Relaxed structures from a DFT study of one Pt atom on free-standing monolayer 1H-WSe2 with O in place of one Se of the upper face

They can include metastable forms and reference structures, such as a clean host or a free molecule. Learned potentials proposed many of the starting structures, and made any amorphous part.

A slab (OPtSe53W27), relaxed in r2SCAN+rVV10:
82
Lattice="14.8463 8.5715 0 -14.8463 8.5715 0 0 0 17" pbc="T T F"
Pt 9.868 9.542 6.194
Se -14.796 8.565 7.185
Se -4.955 3.072 7.327
Se 8.065 8.47 7.332
Se 11.715 8.48 7.284
Se 1.672 2.848 7.409
Se -1.641 2.855 7.368
Se -9.9 5.723 7.442
Se 0.003 5.728 7.443
Se 6.568 5.679 7.447
Se -6.618 5.762 7.448
Se -3.282 5.754 7.443
Se -11.538 8.585 7.418
Se 6.574 11.44 7.423
Se -1.607 14.247 7.395
Se -4.953 14.258 7.399
Se 1.645 14.276 7.414
Se 3.289 5.705 7.461
Se -8.256 8.584 7.468
Se -4.949 8.583 7.474
Se -1.648 8.58 7.475
Se 1.638 8.571 7.475
Se 4.899 8.567 7.454
Se -9.897 11.424 7.458
Se -6.604 11.417 7.466
Se -3.289 11.421 7.461
Se 0.004 11.414 7.46
Se 3.281 11.429 7.46
W -1.52 0.902 8.963
W -13.285 9.466 9.01
W 9.916 9.529 8.952
W -3.276 15.219 9.031
W 0.007 15.354 9
W -6.624 3.831 9.08
W -3.265 3.807 9.06
W 0.001 3.785 9.062
W 3.291 3.788 9.115
W 8.252 6.638 9.073
W -11.567 6.68 9.084
W -8.266 6.679 9.126
W -4.947 6.667 9.123
W -1.642 6.664 9.127
W 1.644 6.656 9.13
W 4.939 6.66 9.122
W -9.922 9.528 9.123
W -6.606 9.524 9.14
W -3.296 9.53 9.141
W -0.002 9.526 9.143
W 3.283 9.529 9.136
W 6.572 9.535 9.084
W -8.256 12.371 9.131
W -4.942 12.387 9.108
W -1.63 12.394 9.114
W 1.633 12.4 9.117
W 4.937 12.391 9.108
O 0.003 0.003 10.029
Se 11.602 8.599 10.615
Se -1.616 2.755 10.699
Se 1.601 2.769 10.731
Se 9.93 5.746 10.74
Se -11.647 8.579 10.744
Se 8.31 8.595 10.667
Se 9.912 11.381 10.663
Se -1.602 14.38 10.719
Se 1.587 14.371 10.736
Se 4.93 2.85 10.795
Se -6.606 5.705 10.778
Se -3.291 5.674 10.773
Se -0.002 5.664 10.773
Se 3.292 5.691 10.79
Se 6.614 5.724 10.777
Se -8.276 8.576 10.799
Se -4.95 8.565 10.801
Se -1.65 8.564 10.806
Se 1.646 8.561 10.805
Se 4.957 8.575 10.782
Se -6.589 11.44 10.793
Se 6.601 11.43 10.76
Se -3.288 11.458 10.788
Se 0 11.451 10.797
Se 3.287 11.455 10.788
Se 4.914 14.299 10.774

A slab (OPtSe53W27), relaxed in r2SCAN+rVV10:
82
Lattice="14.8463 8.5715 0 -14.8463 8.5715 0 0 0 17" pbc="T T F"
Pt 11.486 8.608 5.751
Se -0.004 0.003 7.651
Se -1.661 2.842 7.857
Se 1.657 2.846 7.858
Se 4.954 2.861 7.892
Se -6.599 5.716 7.908
Se -3.301 5.705 7.906
Se -0.001 5.716 7.885
Se 3.3 5.709 7.901
Se 6.601 5.719 7.912
Se 9.897 5.713 7.887
Se -11.549 8.584 7.85
Se -8.251 8.575 7.901
Se -4.948 8.571 7.913
Se -1.653 8.569 7.907
Se 1.65 8.569 7.908
Se 4.947 8.571 7.915
Se 8.249 8.578 7.904
Se -6.597 11.427 7.908
Se -3.295 11.433 7.909
Se -0.001 11.421 7.894
Se 3.294 11.429 7.901
Se 6.597 11.425 7.914
Se 9.887 11.43 7.894
Se -1.641 14.282 7.856
Se 1.633 14.282 7.856
Se 4.952 14.282 7.882
Se 11.547 8.586 7.952
W -1.514 0.912 9.475
W -0.005 3.788 9.526
W -11.565 6.679 9.519
W -13.291 9.46 9.455
W -9.922 9.528 9.55
W -3.28 15.208 9.543
W -0.003 15.354 9.456
W -6.595 3.813 9.575
W -3.293 3.78 9.556
W 3.291 3.788 9.552
W -8.262 6.669 9.563
W -4.949 6.663 9.575
W -1.645 6.656 9.565
W 1.646 6.654 9.565
W 4.942 6.662 9.575
W 8.264 6.673 9.57
W -6.604 9.523 9.574
W -3.297 9.527 9.575
W -0.002 9.524 9.57
W 3.294 9.53 9.575
W 6.6 9.517 9.581
W 9.879 9.551 9.573
W -8.25 12.377 9.57
W -4.947 12.391 9.57
W -1.629 12.403 9.556
W 1.634 12.397 9.552
W 4.938 12.39 9.565
O -14.828 8.567 10.501
Se -1.607 2.78 11.194
Se 1.609 2.766 11.176
Se 4.932 2.847 11.226
Se -4.94 2.864 11.245
Se -9.933 5.734 11.215
Se -6.61 5.721 11.236
Se -3.289 5.688 11.227
Se 0.001 5.677 11.218
Se 3.287 5.686 11.23
Se 6.604 5.714 11.233
Se -11.641 8.578 11.177
Se -8.278 8.575 11.227
Se -4.949 8.571 11.24
Se -1.648 8.563 11.236
Se 1.645 8.563 11.233
Se 4.941 8.57 11.242
Se 8.258 8.571 11.248
Se 11.639 8.58 11.162
Se -6.598 11.43 11.237
Se 0.002 11.443 11.228
Se 6.59 11.436 11.235
Se -3.282 11.451 11.229
Se 3.28 11.452 11.23
Se -4.927 14.295 11.234
Se -1.581 14.358 11.193
Se 1.596 14.366 11.173

A slab (OPtSe53W27), relaxed in r2SCAN+rVV10:
82
Lattice="14.8463 8.5715 0 -14.8463 8.5715 0 0 0 17" pbc="T T F"
Se -1.681 2.889 6.532
Se -6.605 5.719 6.534
Se -3.313 5.739 6.536
Se -8.242 8.576 6.541
Se 11.465 8.557 6.544
Se 6.576 11.415 6.539
Se 9.868 11.43 6.537
Se 4.95 14.275 6.538
Se 1.635 2.795 6.604
Se 4.931 2.859 6.575
Se -0.006 5.689 6.574
Se 3.277 5.677 6.583
Se 6.584 5.707 6.572
Se 9.902 5.716 6.588
Se 4.919 8.545 6.56
Se -11.544 8.57 6.558
Se -4.945 8.592 6.55
Se -1.652 8.577 6.562
Se 1.631 8.553 6.566
Se 8.212 8.564 6.561
Se 14.774 8.609 6.643
Se -6.603 11.44 6.565
Se -0.013 11.434 6.576
Se 3.283 11.414 6.553
Se -3.289 11.45 6.575
Se -1.609 14.325 6.625
Se 1.636 14.283 6.569
W -3.327 3.846 8.202
W -0.029 3.779 8.245
W 6.588 3.805 8.237
W 4.928 6.647 8.238
W -8.248 6.666 8.203
W -4.959 6.679 8.206
W -1.665 6.666 8.221
W 1.636 6.651 8.239
W 8.23 6.664 8.239
W -9.878 9.514 8.223
W -6.599 9.527 8.218
W -3.299 9.535 8.229
W -0.006 9.521 8.234
W 3.281 9.51 8.225
W 6.563 9.518 8.217
W 9.846 9.536 8.227
W 13.021 9.581 8.201
W -4.952 12.376 8.24
W 1.654 12.371 8.234
W 4.941 12.371 8.21
W 8.224 12.385 8.201
W 3.318 15.221 8.219
W 3.272 3.775 8.258
W 11.54 6.685 8.263
W -13.165 9.437 8.269
W -1.645 12.395 8.256
W 0.098 15.271 8.282
O -14.258 8.281 9.547
Se 1.601 2.775 9.918
Se -4.98 2.887 9.87
Se -1.706 2.915 9.9
Se -6.606 5.717 9.868
Se -3.323 5.731 9.882
Se -0.021 5.702 9.895
Se 3.278 5.69 9.911
Se 6.582 5.706 9.905
Se -11.478 8.538 9.906
Se -8.232 8.56 9.883
Se -4.953 8.574 9.883
Se -1.658 8.567 9.894
Se 1.637 8.561 9.9
Se 4.924 8.561 9.893
Se 8.196 8.578 9.892
Se -9.902 11.41 9.904
Se -6.606 11.419 9.898
Se -3.298 11.434 9.909
Se 0.003 11.425 9.906
Se 3.304 11.414 9.889
Se 6.584 11.428 9.877
Se -4.969 14.271 9.907
Se -1.604 14.338 9.915
Se 1.707 14.253 9.92
Se 4.966 14.271 9.878
Se 11.401 8.539 9.971
Pt 13.808 8.819 10.468

A slab (OPtSe53W27), relaxed in r2SCAN+rVV10:
82
Lattice="14.8463 8.5715 0 -14.8463 8.5715 0 0 0 17" pbc="T T F"
Se 0.182 16.992 6.628
Se -1.663 3.166 6.837
Se -3.311 6.027 6.81
Se -11.487 8.521 6.835
Se 8.142 8.454 6.836
Se 1.829 14.128 6.755
Se 1.617 2.807 6.905
Se -9.798 5.657 6.889
Se -6.547 5.716 6.921
Se 3.277 5.678 6.939
Se 6.549 5.652 6.945
Se 0.009 5.835 6.916
Se 11.445 8.423 6.872
Se 4.947 8.516 6.937
Se -8.241 8.557 6.914
Se 1.684 8.582 6.915
Se -4.973 8.666 6.932
Se -1.619 8.687 6.921
Se -9.939 11.399 6.929
Se -6.649 11.411 6.928
Se -3.311 11.443 6.926
Se 0.058 11.416 6.896
Se 3.391 11.36 6.899
Se 6.679 11.381 6.921
Se -5.038 14.182 6.882
Se -1.604 14.185 6.875
Se -4.83 2.844 6.995
Pt 13.37 8.423 8.396
W 0.28 15.073 8.424
W -2.896 1.861 8.54
W -13.17 9.393 8.467
W 1.75 12.346 8.546
W 3.352 15.166 8.507
W -6.549 3.811 8.587
W 3.24 3.75 8.589
W 0.018 3.921 8.558
W -3.229 4.34 8.579
W 4.922 6.617 8.61
W 8.213 6.608 8.6
W -8.203 6.653 8.576
W 1.656 6.706 8.597
W -4.946 6.777 8.598
W -1.656 6.814 8.592
W 9.659 9.305 8.586
W -9.916 9.473 8.571
W -6.635 9.541 8.604
W 3.328 9.497 8.594
W 6.612 9.461 8.597
W -3.294 9.58 8.601
W 0.058 9.561 8.588
W -8.293 12.329 8.606
W 5.02 12.33 8.57
W -5.001 12.356 8.6
W -1.601 12.358 8.561
W -3.404 15.053 8.552
O 0.248 16.859 9.468
Se 1.551 2.698 10.18
Se -4.818 2.84 10.164
Se -11.59 8.491 10.2
Se 11.553 8.465 10.218
Se 3.367 11.405 10.245
Se 6.664 11.398 10.249
Se 0.068 11.458 10.235
Se 1.758 14.23 10.229
Se -1.532 14.288 10.152
Se 4.989 14.254 10.213
Se -1.653 3.109 10.264
Se -6.566 5.715 10.254
Se 3.26 5.659 10.264
Se 6.556 5.652 10.272
Se 0.004 5.799 10.253
Se -8.277 8.545 10.257
Se 4.945 8.53 10.269
Se 1.678 8.59 10.275
Se -4.971 8.662 10.275
Se -1.608 8.686 10.27
Se -9.963 11.368 10.253
Se -6.644 11.413 10.285
Se -3.277 11.472 10.254
Se -4.989 14.215 10.291
Se -3.304 6.006 10.372
Se 8.157 8.468 10.354

A slab (OPtSe53W27), relaxed in r2SCAN+rVV10:
82
Lattice="14.8463 8.5715 0 -14.8463 8.5715 0 0 0 17" pbc="T T F"
Se -14.287 8.475 6.525
Se 10.916 8.372 6.695
Se -1.601 3.138 6.886
Se -1.588 14.236 6.864
Se 1.835 14.166 6.895
Se 1.682 2.837 7.034
Se -9.776 5.657 7.035
Se 0.026 5.838 7.038
Se -3.282 5.942 6.962
Se -11.321 8.53 6.967
Se 7.948 8.459 6.973
Se -3.299 11.441 7.039
Se 0.043 11.434 7.026
Se -5.154 14.133 6.95
Se -4.814 2.825 7.075
Se 6.486 5.641 7.082
Se -6.527 5.692 7.071
Se 3.269 5.695 7.095
Se -8.169 8.538 7.068
Se 4.861 8.531 7.101
Se -4.933 8.621 7.086
Se 1.653 8.591 7.09
Se -1.621 8.66 7.073
Se -9.894 11.402 7.069
Se -6.641 11.378 7.073
Se 3.355 11.386 7.065
Se 6.638 11.388 7.073
Pt 13.19 8.272 7.335
W 11.989 10.172 8.445
W 0.277 15.301 8.444
W -3.482 15.124 8.499
W -11.46 6.62 8.64
W -13.062 9.367 8.571
W -1.608 12.431 8.648
W -6.538 3.777 8.72
W 3.298 3.766 8.735
W 0.042 3.918 8.655
W -3.185 4.17 8.663
W -8.177 6.639 8.734
W 8.145 6.602 8.707
W -4.905 6.714 8.744
W -1.643 6.758 8.731
W 9.565 9.313 8.652
W -9.82 9.493 8.727
W -3.278 9.581 8.741
W 0.024 9.582 8.742
W -4.986 12.356 8.707
W 1.699 12.392 8.686
W 5 12.352 8.729
W 4.891 6.63 8.775
W 1.642 6.691 8.761
W -6.584 9.515 8.762
W 3.277 9.523 8.771
W 6.514 9.48 8.757
W -8.278 12.328 8.756
O -14.468 8.448 9.467
Se -1.563 14.505 10.109
Se -4.792 2.789 10.242
Se -1.608 2.839 10.226
Se 11.416 8.455 10.186
Se 1.586 2.702 10.286
Se -11.505 8.508 10.339
Se -4.973 14.262 10.337
Se 1.679 14.341 10.305
Se -9.858 5.696 10.371
Se -6.535 5.671 10.397
Se -0.009 5.736 10.402
Se 3.252 5.657 10.431
Se 6.55 5.655 10.42
Se -8.212 8.529 10.423
Se 4.885 8.545 10.446
Se -4.915 8.616 10.422
Se 1.628 8.598 10.436
Se -1.624 8.654 10.412
Se -9.92 11.376 10.418
Se -6.596 11.418 10.419
Se 6.649 11.415 10.401
Se -3.249 11.523 10.363
Se 0.009 11.529 10.362
Se 3.312 11.46 10.401
Se -3.261 5.854 10.475
Se 8.099 8.472 10.456

A slab (OPtSe53W27), relaxed in r2SCAN+rVV10:
82
Lattice="14.8463 8.5715 0 -14.8463 8.5715 0 0 0 17" pbc="T T F"
Pt -13.089 7.556 5.983
Se -0.016 0.008 7.37
Se -1.672 2.848 7.632
Se 1.659 2.847 7.615
Se -9.892 5.71 7.648
Se -11.542 8.59 7.596
Se 11.543 8.593 7.632
Se -1.638 14.28 7.615
Se 1.635 14.27 7.595
Se -4.96 2.862 7.673
Se 4.963 2.866 7.667
Se -6.6 5.717 7.685
Se -3.305 5.71 7.679
Se -0.003 5.714 7.659
Se 3.301 5.707 7.677
Se 6.602 5.718 7.684
Se 9.895 5.715 7.659
Se -8.242 8.578 7.678
Se -4.946 8.572 7.69
Se -1.653 8.565 7.684
Se 1.651 8.564 7.685
Se 4.949 8.566 7.69
Se 8.248 8.577 7.679
Se -6.593 11.429 7.685
Se -3.293 11.429 7.677
Se -0.002 11.409 7.666
Se 3.296 11.418 7.677
Se 6.594 11.426 7.685
W -1.574 0.907 9.242
W 1.542 0.896 9.206
W -0.007 15.357 9.206
W -6.602 3.81 9.348
W -3.297 3.791 9.332
W -0.002 3.779 9.292
W 3.291 3.781 9.322
W 6.601 3.813 9.347
W 1.645 6.649 9.339
W -11.562 6.674 9.281
W -8.264 6.671 9.338
W -1.649 6.651 9.341
W 8.261 6.672 9.342
W 11.571 6.682 9.292
W -9.896 9.543 9.333
W -0.003 9.518 9.346
W 9.913 9.529 9.332
W -4.937 12.392 9.34
W -1.63 12.401 9.322
W 1.632 12.368 9.331
W 4.936 12.391 9.337
W -4.947 6.663 9.352
W 4.947 6.658 9.351
W -6.598 9.524 9.352
W -3.294 9.528 9.351
W 3.298 9.522 9.352
W 6.601 9.522 9.352
O -0.01 0.004 10.226
Se 1.607 2.757 10.94
Se -11.644 8.584 10.923
Se -1.585 14.371 10.941
Se 1.59 14.36 10.922
Se -1.614 2.775 10.958
Se -4.939 2.85 11.005
Se 4.937 2.855 11.006
Se -9.939 5.737 10.986
Se -6.612 5.719 11.01
Se -3.292 5.689 11.009
Se -0.001 5.667 10.989
Se 3.287 5.68 11.002
Se 6.609 5.717 11.012
Se 9.937 5.737 10.99
Se -8.27 8.576 11.009
Se -4.945 8.573 11.017
Se -1.648 8.559 11.012
Se 1.646 8.557 11.01
Se 4.948 8.566 11.017
Se 8.272 8.575 11.009
Se 11.635 8.579 10.958
Se -6.589 11.437 11.011
Se -0.004 11.438 11.005
Se 3.283 11.443 11.008
Se 6.586 11.436 11.01
Se -3.277 11.455 11.002

A slab (OPtSe53W27), relaxed in r2SCAN+rVV10:
82
Lattice="14.8463 8.5715 0 -14.8463 8.5715 0 0 0 17" pbc="T T F"
Se 0.193 16.988 6.401
Se 1.935 14.093 6.495
Se 11.343 8.432 6.643
Se 9.689 5.614 6.672
Se -9.759 5.68 6.735
Se -11.48 8.57 6.717
Se 3.394 11.346 6.747
Se 0.017 11.426 6.721
Se -1.641 14.335 6.669
Se 4.855 2.881 6.831
Se -6.552 5.745 6.829
Se 3.223 5.681 6.849
Se 6.504 5.711 6.818
Se 4.951 8.533 6.818
Se -8.253 8.591 6.79
Se -1.665 8.633 6.821
Se 1.645 8.571 6.8
Se 8.224 8.587 6.813
Se -4.978 8.654 6.817
Se -6.691 11.43 6.799
Se 6.668 11.418 6.808
Se -3.334 11.469 6.759
Se 1.502 2.827 6.897
Se -4.884 2.948 6.936
Se -0.051 5.748 6.926
Se -3.327 5.875 6.858
Se -1.745 3.013 7.005
W 13.316 8.03 8.158
W 0.447 15.054 8.169
W 11.238 6.54 8.338
W -13.223 9.347 8.345
W 3.383 15.17 8.338
W 0.012 9.587 8.449
W -5.017 12.391 8.442
W -1.628 12.433 8.356
W 1.731 12.361 8.355
W 4.994 12.364 8.431
W 3.195 3.776 8.524
W 6.527 3.814 8.485
W -6.603 3.854 8.52
W 4.885 6.645 8.501
W -8.219 6.69 8.459
W 1.638 6.723 8.516
W 8.186 6.652 8.462
W -4.974 6.796 8.517
W -9.92 9.517 8.451
W 3.311 9.508 8.46
W 6.593 9.517 8.485
W 9.869 9.513 8.495
W -6.649 9.564 8.478
W -3.317 9.622 8.47
W -3.323 4.127 8.648
W -1.697 6.803 8.551
W -0.11 3.884 8.663
Pt -2.121 1.708 8.966
O 0.254 16.8 9.267
Se -1.538 14.497 9.844
Se 0.019 11.535 10.048
Se 1.538 2.641 10.135
Se 4.879 2.832 10.148
Se -9.87 5.707 10.083
Se -11.593 8.487 10.051
Se 11.528 8.49 10.138
Se -8.289 8.585 10.139
Se 1.644 8.648 10.15
Se 3.324 11.429 10.086
Se 6.589 11.432 10.148
Se -6.653 11.453 10.14
Se -3.269 11.556 10.086
Se 1.781 14.237 10.066
Se -4.985 2.905 10.192
Se 3.24 5.69 10.185
Se 6.541 5.713 10.153
Se 9.796 5.677 10.166
Se -6.614 5.775 10.172
Se 0.002 5.883 10.215
Se 4.934 8.565 10.15
Se 8.226 8.563 10.15
Se -4.98 8.713 10.16
Se -1.648 8.734 10.16
Se -3.373 6.009 10.277
Se -1.709 3.418 10.599

A slab (OPtSe53W27), relaxed in r2SCAN+rVV10:
82
Lattice="14.8463 8.5715 0 -14.8463 8.5715 0 0 0 17" pbc="T T F"
Pt -1.68 0.985 6.143
Se -14.64 8.467 7.104
Se -1.65 3.059 7.342
Se 11.385 8.493 7.343
Se 1.693 2.866 7.417
Se -11.498 8.592 7.448
Se -1.622 14.267 7.418
Se 1.67 14.256 7.448
Se -4.965 2.882 7.461
Se -9.876 5.717 7.493
Se -6.595 5.735 7.517
Se 3.316 5.729 7.507
Se 6.599 5.721 7.516
Se -3.31 5.759 7.493
Se 0.028 5.772 7.47
Se -8.233 8.583 7.517
Se -4.945 8.589 7.528
Se -1.642 8.591 7.515
Se 1.667 8.59 7.521
Se 4.949 8.582 7.528
Se 8.218 8.581 7.493
Se -9.87 11.441 7.498
Se -6.593 11.427 7.521
Se -3.291 11.43 7.507
Se 0.017 11.421 7.498
Se 3.31 11.433 7.517
Se 6.595 11.438 7.517
Se -4.972 14.256 7.47
W -1.536 0.902 8.895
W 1.573 0.909 9.01
W 0.012 15.349 9.01
W -3.305 3.814 9.115
W 0.036 3.819 9.076
W 3.304 3.797 9.142
W -11.553 6.686 9.118
W 9.904 9.549 9.116
W -1.623 12.406 9.142
W -3.275 15.224 9.076
W -6.589 3.819 9.166
W 6.607 3.817 9.182
W -8.251 6.679 9.18
W -4.941 6.68 9.185
W -1.636 6.67 9.16
W 1.66 6.674 9.172
W 4.955 6.672 9.187
W 8.266 6.677 9.16
W -9.901 9.539 9.162
W -6.595 9.533 9.195
W -3.288 9.539 9.187
W 0.01 9.535 9.182
W 3.307 9.54 9.195
W 6.605 9.533 9.185
W -4.937 12.391 9.172
W 1.648 12.399 9.162
W 4.949 12.4 9.18
O -0.022 0.028 9.976
Se -1.59 2.734 10.658
Se 1.606 2.77 10.743
Se 11.697 8.605 10.658
Se -1.583 14.39 10.744
Se -4.913 2.852 10.805
Se 4.935 2.861 10.833
Se -9.93 5.748 10.828
Se -6.596 5.719 10.843
Se -3.275 5.686 10.821
Se 0.009 5.673 10.805
Se 3.295 5.689 10.834
Se 6.621 5.728 10.843
Se 9.951 5.751 10.806
Se -11.65 8.596 10.764
Se -8.27 8.583 10.848
Se -1.637 8.567 10.842
Se 8.298 8.587 10.822
Se 6.609 11.447 10.843
Se -3.266 11.467 10.834
Se 0.003 11.461 10.833
Se 3.292 11.464 10.848
Se 1.59 14.386 10.764
Se -4.937 8.582 10.857
Se 1.654 8.573 10.851
Se 4.959 8.579 10.857
Se -6.584 11.446 10.851

A slab (OPtSe53W27), relaxed in r2SCAN+rVV10:
82
Lattice="14.8463 8.5715 0 -14.8463 8.5715 0 0 0 17" pbc="T T F"
Se -1.507 3.385 6.541
Se 11.217 8.237 6.749
Se 0.141 17.056 6.68
Se -3.309 6.009 6.839
Se 1.87 14.163 6.825
Se 1.728 2.832 6.9
Se -4.952 2.905 6.865
Se 0.058 5.916 6.93
Se -11.473 8.56 6.945
Se 4.948 2.86 7.025
Se -9.793 5.693 6.977
Se 3.277 5.735 7.036
Se -6.562 5.753 6.975
Se 8.073 8.482 6.961
Se -8.232 8.583 7.007
Se -4.958 8.68 7.023
Se -1.629 8.719 7.013
Se 1.662 8.653 7.03
Se 3.348 11.405 7.029
Se 6.615 11.41 7.001
Se -3.299 11.507 7.044
Se 0.008 11.503 7.027
Se -5.159 14.146 6.969
Se -1.613 14.416 7.041
Se 6.506 5.683 7.06
Se 4.908 8.562 7.058
Se -6.657 11.408 7.053
Pt -2.829 1.692 7.742
W 0.098 3.923 8.462
W -3.254 4.159 8.455
W 13.235 8.106 8.463
W -13.219 9.465 8.517
W 0.421 15.191 8.505
W -6.567 3.83 8.625
W -11.469 6.631 8.608
W -4.924 6.745 8.644
W -1.66 6.774 8.612
W 9.708 9.383 8.587
W 3.263 3.784 8.662
W 6.552 3.791 8.728
W 11.22 6.495 8.678
W 8.159 6.629 8.714
W -8.198 6.678 8.662
W 4.895 6.659 8.727
W 1.642 6.75 8.687
W -9.895 9.51 8.667
W -6.628 9.529 8.711
W 3.296 9.544 8.724
W 6.581 9.515 8.698
W -3.294 9.608 8.698
W 0.028 9.611 8.7
W -5.012 12.352 8.726
W 1.709 12.42 8.669
W 5 12.384 8.674
W -1.627 12.467 8.694
O 0.116 17.008 9.523
Se -1.646 2.712 9.71
Se -4.83 2.87 10.147
Se 1.535 2.762 10.22
Se -1.547 14.526 10.206
Se -9.839 5.727 10.322
Se -6.541 5.713 10.308
Se -0.029 5.716 10.258
Se -3.269 5.806 10.313
Se 11.432 8.447 10.28
Se -11.618 8.562 10.262
Se -1.633 8.633 10.336
Se 6.666 11.454 10.331
Se 4.879 2.825 10.356
Se 3.227 5.686 10.358
Se 6.518 5.693 10.399
Se -8.273 8.553 10.361
Se -4.939 8.609 10.355
Se 1.636 8.618 10.389
Se 4.932 8.58 10.387
Se 8.2 8.556 10.393
Se -6.654 11.395 10.4
Se -3.27 11.5 10.373
Se 0.021 11.53 10.354
Se 3.341 11.464 10.36
Se 1.779 14.312 10.371
Se -5.094 14.194 10.459
